Relaxed structures from a DFT study of As on Ga's site at the Ga core of the 30° Shockley partial in GaAs (F-43m)

They can include metastable forms and reference structures, such as a clean host or a free molecule. Learned potentials proposed many of the starting structures, and made any amorphous part.

The defect in the dipole's cell (As289Ga287, charge +1, net moment 1 μB), relaxed in r2SCAN:
576
Lattice="21.4436 -19.6645 0.9696 20.3312 19.6645 -0.8532 0 0 16.0337" pbc="T T T"
As 12.492 9.412 -0.356
Ga 28.72 10.216 -0.292
As 17.192 6.136 -0.181
Ga 26.448 6.938 -0.2
As 19.485 9.397 -0.164
As 26.422 9.387 -0.211
Ga 14.824 10.224 -0.237
Ga 21.802 10.208 -0.158
As 14.848 12.69 -0.214
Ga 24.113 13.477 -0.154
As 21.905 2.851 -0.064
Ga 17.257 3.684 -0.114
Ga 24.207 3.671 -0.086
As 24.144 6.122 -0.148
Ga 19.512 6.944 -0.148
As 21.803 12.663 -0.126
Ga 17.183 13.493 -0.138
As 17.247 15.95 -0.056
As 24.137 15.931 -0.081
Ga 19.581 16.781 -0.029
As 12.967 -0.457 0.142
Ga 15.212 0.415 0.056
Ga 22.015 0.4 0.057
Ga 12.985 -2.918 0.286
Ga 26.837 -2.872 0.259
As 29.288 -6.938 0.411
As 31.633 -3.588 0.421
Ga 10.727 -6.308 0.465
Ga 31.615 -6.072 0.508
As 10.756 -3.899 0.473
As 8.391 -7.015 0.591
Ga 6.1 -2.902 0.715
Ga 33.992 -2.808 0.857
As 6.142 -0.428 0.855
Ga 3.905 0.444 0.96
As 41.214 -0.419 1.084
Ga 38.924 0.418 1.143
As 4.223 2.886 1.199
As 34.144 -0.364 1.269
Ga 6.584 3.688 1.265
As 6.637 6.145 1.369
Ga 34.484 3.763 1.504
As 34.525 6.198 1.53
Ga 8.982 6.93 1.559
Ga 11.325 10.254 1.623
As 11.427 2.81 1.683
As 32.195 2.978 1.679
As 13.687 6.134 1.724
Ga 29.909 6.967 1.653
As 29.894 9.412 1.679
As 9.582 -0.624 1.761
Ga 13.741 3.677 1.8
As 27.615 6.132 1.793
Ga 16.014 6.951 1.806
As 15.996 9.409 1.781
As 22.957 9.39 1.842
Ga 18.322 10.217 1.836
Ga 25.266 10.202 1.803
As 25.261 12.652 1.831
As 18.428 2.858 1.916
As 25.369 2.854 1.924
Ga 20.739 3.672 1.929
Ga 27.664 3.681 1.868
As 20.675 6.125 1.865
Ga 22.986 6.937 1.857
As 18.337 12.674 1.868
Ga 20.657 13.489 1.887
As 30.018 -0.412 2.003
As 20.708 15.945 1.967
Ga 23.026 16.776 1.951
As 16.273 -0.415 2.117
As 23.183 -0.424 2.074
Ga 11.764 0.396 2.075
Ga 18.571 0.41 2.078
Ga 25.47 0.402 2.056
As 18.735 -16.785 2.198
Ga 21.049 -15.953 2.167
As 21.108 -13.5 2.245
As 21.032 -3.687 2.197
Ga 16.405 -2.868 2.218
Ga 23.342 -2.874 2.205
Ga 16.501 -12.663 2.305
Ga 23.429 -12.682 2.258
As 16.5 -10.217 2.33
As 23.448 -10.227 2.289
Ga 18.809 -9.403 2.288
Ga 25.772 -9.415 2.336
As 18.783 -6.953 2.274
As 25.761 -6.959 2.313
Ga 14.152 -6.16 2.348
Ga 21.095 -6.139 2.261
As 14.113 -3.707 2.305
As 28.04 -3.684 2.301
Ga 30.357 -2.826 2.346
Ga 28.085 -6.14 2.388
Ga 9.555 -3.012 2.404
Ga 32.154 0.643 2.388
As 30.448 -10.258 2.489
Ga 11.873 -9.447 2.457
As 11.859 -7.005 2.489
As 32.789 -6.933 2.544
Ga 7.232 -6.205 2.609
As 7.25 -3.76 2.664
Ga 7.496 0.414 2.742
Ga 35.13 -6.148 2.754
As 35.188 -3.689 2.835
Ga 37.544 -2.887 2.928
As 2.832 -0.424 2.966
Ga 0.549 0.424 3.021
As 37.786 -0.432 3.131
Ga 35.506 0.375 3.227
As 7.798 2.827 3.257
As 35.62 2.861 3.446
Ga 10.17 3.588 3.61
As 10.163 6.073 3.596
Ga 33.375 6.996 3.554
Ga 31.071 3.846 3.686
As 31.05 6.258 3.671
Ga 12.491 6.933 3.703
As 12.492 9.408 3.654
Ga 28.736 10.212 3.706
As 14.923 2.856 3.849
As 17.185 6.13 3.828
Ga 26.459 6.95 3.803
As 19.486 9.397 3.843
As 26.429 9.398 3.795
Ga 14.824 10.222 3.776
Ga 21.803 10.212 3.849
As 14.845 12.685 3.801
As 21.91 2.855 3.945
As 28.834 2.86 3.854
Ga 17.248 3.675 3.899
Ga 24.21 3.674 3.921
As 24.154 6.126 3.859
Ga 19.507 6.942 3.861
As 21.814 12.669 3.879
Ga 17.178 13.49 3.876
Ga 24.128 13.487 3.852
As 24.18 15.946 3.923
Ga 28.902 0.381 4.025
As 17.235 15.947 3.963
Ga 19.564 16.777 3.986
As 19.754 -0.417 4.079
As 26.618 -0.422 4.084
Ga 15.053 0.412 4.09
Ga 22.044 0.405 4.069
As 22.189 -16.78 4.163
Ga 17.583 -15.955 4.218
Ga 24.518 -15.95 4.178
As 17.572 -3.689 4.22
As 24.523 -3.692 4.231
Ga 19.872 -2.868 4.193
As 12.729 -0.436 4.198
As 17.642 -13.499 4.29
As 24.586 -13.496 4.265
Ga 19.953 -12.678 4.257
Ga 26.918 -12.684 4.332
As 19.964 -10.223 4.289
Ga 15.348 -9.409 4.346
Ga 22.281 -9.408 4.289
As 15.324 -6.962 4.338
As 22.262 -6.955 4.274
Ga 17.628 -6.14 4.28
Ga 24.582 -6.145 4.301
Ga 12.937 -2.885 4.298
Ga 26.838 -2.868 4.269
As 13.047 -10.237 4.431
As 26.95 -10.222 4.354
As 29.295 -6.933 4.417
As 31.654 -3.583 4.415
Ga 29.283 -9.407 4.465
Ga 10.669 -6.145 4.48
Ga 31.624 -6.068 4.509
As 10.635 -3.666 4.496
As 8.384 -7.003 4.595
Ga 6.17 -2.904 4.716
Ga 34.037 -2.847 4.846
As 6.418 -0.44 4.812
Ga 4.093 0.418 4.928
Ga 32.252 0.643 4.872
As 41.16 -0.423 5.115
Ga 38.878 0.422 5.18
As 4.253 2.874 5.195
As 34.383 -0.429 5.257
Ga 6.6 3.678 5.257
As 6.648 6.14 5.365
Ga 34.513 3.764 5.466
As 34.537 6.201 5.532
As 32.233 2.975 5.625
Ga 8.987 6.931 5.56
Ga 11.326 10.257 5.63
As 11.384 2.787 5.715
As 13.674 6.117 5.738
Ga 29.896 7.008 5.699
As 29.888 9.442 5.707
Ga 13.721 3.653 5.819
Ga 27.661 3.687 5.836
As 27.613 6.141 5.802
Ga 16.006 6.94 5.816
As 15.994 9.399 5.791
As 22.957 9.389 5.85
Ga 18.322 10.21 5.844
Ga 25.266 10.198 5.812
As 25.255 12.647 5.845
As 18.433 2.861 5.922
As 25.37 2.856 5.932
Ga 20.742 3.675 5.935
As 20.677 6.127 5.872
Ga 22.988 6.938 5.861
As 18.341 12.667 5.874
Ga 20.662 13.487 5.892
Ga 23.035 16.781 5.944
As 30.248 -0.348 5.986
As 20.718 15.944 5.966
As 16.295 -0.419 6.066
As 23.195 -0.42 6.095
Ga 18.583 0.412 6.052
Ga 25.487 0.405 6.077
As 18.723 -16.781 6.204
Ga 21.04 -15.949 6.176
As 21.036 -3.684 6.212
Ga 16.406 -2.871 6.212
Ga 23.347 -2.87 6.216
As 21.106 -13.495 6.254
Ga 16.508 -12.658 6.308
Ga 23.426 -12.673 6.268
As 16.504 -10.211 6.342
As 23.451 -10.217 6.297
Ga 18.813 -9.399 6.299
Ga 25.777 -9.405 6.345
As 18.786 -6.948 6.287
As 25.773 -6.946 6.32
Ga 14.158 -6.159 6.343
Ga 21.098 -6.136 6.272
As 14.115 -3.708 6.284
As 28.071 -3.659 6.302
Ga 30.395 -2.784 6.332
Ga 11.623 0.385 6.271
Ga 11.874 -9.44 6.434
As 11.862 -7.001 6.432
Ga 28.101 -6.121 6.392
As 30.45 -10.257 6.494
As 32.788 -6.93 6.553
Ga 7.228 -6.22 6.626
Ga 9.522 -3.011 6.621
As 7.224 -3.779 6.709
Ga 35.129 -6.151 6.772
As 35.181 -3.69 6.865
Ga 37.533 -2.878 6.947
As 2.879 -0.417 6.905
Ga 7.35 0.435 6.943
Ga 0.594 0.425 6.976
As 37.73 -0.417 7.183
As 9.514 -0.617 7.252
Ga 35.449 0.459 7.286
As 7.759 2.854 7.286
As 35.614 2.912 7.455
Ga 10.148 3.605 7.632
Ga 31.073 3.744 7.64
As 10.154 6.085 7.608
Ga 33.373 7.006 7.551
As 31.071 6.19 7.667
Ga 12.487 6.937 7.712
As 12.491 9.412 7.662
Ga 28.72 10.221 7.725
As 17.192 6.137 7.836
Ga 26.45 6.939 7.813
As 26.423 9.389 7.806
Ga 14.826 10.218 7.785
As 14.853 12.681 7.81
As 14.944 2.855 7.856
As 28.812 2.89 7.851
Ga 17.256 3.686 7.904
Ga 24.21 3.674 7.927
As 24.146 6.125 7.869
Ga 19.511 6.945 7.869
As 19.486 9.398 7.853
Ga 21.802 10.209 7.858
As 21.804 12.664 7.891
Ga 17.187 13.487 7.88
Ga 24.114 13.478 7.863
As 24.137 15.932 7.936
Ga 29.018 0.45 7.957
As 21.908 2.854 7.953
As 17.254 15.944 7.961
Ga 19.588 16.778 7.989
As 19.72 -0.413 8.09
As 26.717 -0.406 8.066
Ga 15.208 0.416 8.074
Ga 22.021 0.402 8.076
As 22.202 -16.78 8.158
Ga 24.53 -15.951 8.174
Ga 17.595 -15.946 8.229
As 17.558 -3.682 8.23
As 24.541 -3.68 8.236
Ga 19.862 -2.863 8.2
As 12.965 -0.456 8.159
As 17.646 -13.492 8.298
As 24.591 -13.496 8.264
Ga 19.958 -12.674 8.267
Ga 26.925 -12.692 8.333
As 19.972 -10.219 8.297
Ga 22.288 -9.403 8.299
As 15.311 -6.955 8.348
As 22.272 -6.949 8.282
Ga 17.618 -6.135 8.289
Ga 24.593 -6.135 8.308
Ga 12.984 -2.917 8.303
Ga 26.861 -2.857 8.268
As 13.028 -10.214 8.438
As 26.952 -10.227 8.36
Ga 15.338 -9.405 8.353
As 29.293 -6.933 8.425
As 31.638 -3.583 8.425
Ga 29.284 -9.409 8.472
Ga 10.728 -6.306 8.482
Ga 31.621 -6.07 8.52
As 10.755 -3.898 8.49
As 8.391 -7.011 8.608
Ga 6.101 -2.904 8.731
Ga 34 -2.836 8.861
As 6.141 -0.429 8.872
Ga 3.905 0.444 8.977
As 41.246 -0.424 9.101
Ga 38.968 0.419 9.148
As 4.223 2.886 9.215
As 34.226 -0.382 9.259
Ga 6.584 3.689 9.282
As 6.638 6.147 9.386
Ga 34.519 3.778 9.49
As 34.536 6.21 9.535
Ga 8.982 6.932 9.576
Ga 11.326 10.257 9.64
As 11.426 2.811 9.701
As 32.208 3.044 9.664
As 13.687 6.134 9.741
Ga 29.903 6.994 9.68
As 29.891 9.431 9.707
As 9.581 -0.623 9.778
Ga 13.74 3.677 9.818
As 27.617 6.138 9.81
Ga 16.014 6.949 9.825
As 15.998 9.407 9.803
Ga 25.267 10.202 9.82
As 25.261 12.653 9.849
As 18.428 2.86 9.932
As 25.376 2.857 9.936
Ga 20.739 3.674 9.943
Ga 27.667 3.686 9.871
As 20.675 6.126 9.882
Ga 22.986 6.939 9.872
As 22.958 9.391 9.859
Ga 18.324 10.215 9.855
As 18.338 12.672 9.888
Ga 20.659 13.488 9.906
As 30.083 -0.391 10.042
Ga 25.517 0.406 10.047
As 20.71 15.945 9.988
Ga 23.027 16.776 9.97
As 16.272 -0.414 10.133
As 23.218 -0.417 10.078
Ga 11.762 0.397 10.092
Ga 18.569 0.411 10.092
As 18.751 -16.783 10.202
Ga 21.06 -15.95 10.178
As 21.041 -3.682 10.212
Ga 16.405 -2.866 10.235
Ga 23.352 -2.868 10.218
Ga 32.238 0.694 10.201
As 21.114 -13.496 10.26
Ga 16.512 -12.655 10.315
Ga 23.434 -12.678 10.274
As 16.505 -10.21 10.344
As 23.453 -10.221 10.305
Ga 18.815 -9.398 10.303
As 18.789 -6.947 10.289
As 25.77 -6.95 10.329
Ga 21.101 -6.134 10.276
As 14.113 -3.704 10.322
As 28.056 -3.668 10.316
Ga 25.778 -9.408 10.352
Ga 14.154 -6.157 10.366
Ga 28.096 -6.129 10.403
Ga 9.555 -3.012 10.421
Ga 30.382 -2.823 10.361
As 30.448 -10.255 10.506
Ga 11.875 -9.44 10.476
As 11.86 -6.999 10.508
As 32.789 -6.926 10.562
Ga 7.232 -6.205 10.628
As 7.25 -3.76 10.682
Ga 35.132 -6.149 10.774
Ga 7.494 0.414 10.76
As 35.19 -3.683 10.855
Ga 37.554 -2.893 10.943
As 2.836 -0.424 10.987
Ga 0.555 0.425 11.045
As 37.836 -0.44 11.137
Ga 35.583 0.408 11.185
As 7.797 2.828 11.274
As 35.656 2.876 11.432
Ga 10.169 3.588 11.627
As 10.163 6.074 11.613
Ga 33.385 6.992 11.563
Ga 31.052 3.849 11.664
As 31.055 6.258 11.691
Ga 12.491 6.934 11.72
As 12.492 9.41 11.671
Ga 28.734 10.217 11.732
As 17.186 6.129 11.846
Ga 26.456 6.95 11.82
As 26.428 9.399 11.814
Ga 14.823 10.223 11.794
As 14.844 12.689 11.821
As 14.923 2.856 11.865
As 28.826 2.866 11.874
Ga 17.249 3.674 11.916
Ga 24.21 3.674 11.933
As 24.153 6.126 11.875
Ga 19.507 6.941 11.878
As 19.487 9.396 11.861
Ga 21.804 10.211 11.867
As 21.815 12.668 11.898
Ga 17.179 13.49 11.895
Ga 24.129 13.487 11.87
As 24.181 15.946 11.942
As 21.91 2.855 11.957
As 17.234 15.947 11.985
Ga 19.565 16.777 12.005
As 19.759 -0.417 12.086
As 26.63 -0.42 12.096
Ga 15.052 0.411 12.107
Ga 22.051 0.404 12.068
Ga 28.911 0.395 12.055
As 22.19 -16.779 12.181
Ga 17.62 -15.946 12.223
Ga 24.52 -15.949 12.196
As 17.573 -3.689 12.235
As 24.528 -3.689 12.246
Ga 19.874 -2.868 12.206
As 12.729 -0.436 12.215
As 17.651 -13.493 12.302
As 24.587 -13.495 12.282
Ga 19.962 -12.673 12.273
Ga 26.919 -12.682 12.349
As 19.968 -10.219 12.304
Ga 22.285 -9.405 12.306
As 22.265 -6.952 12.29
Ga 17.629 -6.14 12.295
Ga 24.585 -6.143 12.318
Ga 12.937 -2.885 12.315
Ga 26.845 -2.866 12.286
As 13.049 -10.241 12.448
As 26.95 -10.22 12.371
Ga 15.35 -9.41 12.361
As 15.325 -6.963 12.354
As 29.294 -6.929 12.436
As 31.633 -3.573 12.449
Ga 29.284 -9.405 12.482
Ga 10.669 -6.144 12.5
Ga 31.624 -6.068 12.533
As 10.635 -3.665 12.514
As 8.383 -6.999 12.617
Ga 6.17 -2.903 12.735
As 6.417 -0.439 12.831
As 32.305 0.645 12.796
Ga 34.007 -2.849 12.85
Ga 4.093 0.418 12.95
As 41.157 -0.422 13.138
As 34.453 -0.386 13.219
Ga 38.875 0.427 13.208
As 4.252 2.875 13.214
Ga 6.6 3.679 13.275
As 6.648 6.14 13.382
Ga 34.583 3.754 13.467
As 34.537 6.189 13.546
As 32.276 2.977 13.587
Ga 8.987 6.932 13.577
Ga 11.326 10.257 13.647
As 11.384 2.787 13.732
Ga 29.896 6.993 13.724
As 29.89 9.43 13.727
Ga 13.721 3.652 13.835
As 13.675 6.117 13.754
As 27.608 6.139 13.82
Ga 16.006 6.939 13.833
As 15.994 9.4 13.807
Ga 25.265 10.197 13.83
As 18.433 2.859 13.937
As 25.362 2.855 13.946
Ga 27.652 3.689 13.865
As 20.677 6.124 13.888
Ga 22.987 6.936 13.878
As 22.956 9.387 13.867
Ga 18.322 10.21 13.861
As 25.255 12.646 13.863
As 18.341 12.667 13.892
Ga 20.662 13.487 13.909
Ga 20.743 3.673 13.95
As 20.717 15.944 13.985
Ga 23.034 16.782 13.963
As 16.297 -0.421 14.08
As 23.179 -0.424 14.101
As 30.123 -0.362 14.087
Ga 18.587 0.409 14.064
Ga 25.465 0.403 14.08
As 18.725 -16.778 14.225
Ga 21.044 -15.949 14.196
As 21.033 -3.687 14.226
Ga 16.406 -2.873 14.228
Ga 23.343 -2.874 14.23
As 21.105 -13.496 14.272
Ga 16.513 -12.665 14.324
Ga 23.425 -12.674 14.285
As 23.448 -10.22 14.314
Ga 18.812 -9.403 14.315
As 18.783 -6.952 14.304
As 25.767 -6.951 14.338
Ga 21.095 -6.139 14.288
As 14.115 -3.711 14.3
As 28.056 -3.666 14.325
Ga 11.624 0.385 14.288
As 16.502 -10.218 14.357
Ga 25.775 -9.409 14.363
As 11.862 -7.008 14.449
Ga 14.158 -6.163 14.359
Ga 28.093 -6.128 14.414
Ga 30.376 -2.793 14.386
As 30.449 -10.256 14.512
Ga 11.874 -9.448 14.452
As 32.785 -6.928 14.574
Ga 7.226 -6.218 14.646
Ga 9.522 -3.011 14.638
As 7.225 -3.777 14.728
Ga 35.122 -6.134 14.783
As 35.164 -3.662 14.879
As 2.873 -0.416 14.925
Ga 37.524 -2.873 14.964
Ga 0.585 0.425 15.001
Ga 7.352 0.435 14.961
As 37.683 -0.409 15.192
As 9.516 -0.617 15.269
As 7.759 2.854 15.303
Ga 35.4 0.486 15.372
As 35.61 2.928 15.497
Ga 10.148 3.606 15.649
As 10.154 6.085 15.624
Ga 33.368 6.98 15.575
Ga 31.063 3.65 15.701
As 31.077 6.121 15.665
Ga 12.487 6.937 15.728
As 14.945 2.854 15.872
As 28.779 2.859 15.874
Ga 28.883 0.412 16.03
As 19.715 -0.416 16.105
As 26.611 -0.429 16.099
As 22.198 -16.781 16.181
Ga 24.527 -15.953 16.194
As 17.555 -3.687 16.247
Ga 19.859 -2.868 16.217
Ga 17.6 -15.945 16.254
As 17.642 -13.493 16.319
As 24.589 -13.498 16.282
Ga 19.955 -12.676 16.286
As 19.967 -10.223 16.315
Ga 22.283 -9.409 16.316
As 22.263 -6.957 16.299
Ga 17.614 -6.141 16.306
Ga 24.582 -6.146 16.326
As 24.522 -3.694 16.255
Ga 26.923 -12.694 16.351
As 26.95 -10.23 16.377
Ga 15.333 -9.416 16.371
As 15.307 -6.964 16.365
As 13.024 -10.234 16.453
Ga 29.282 -9.413 16.49
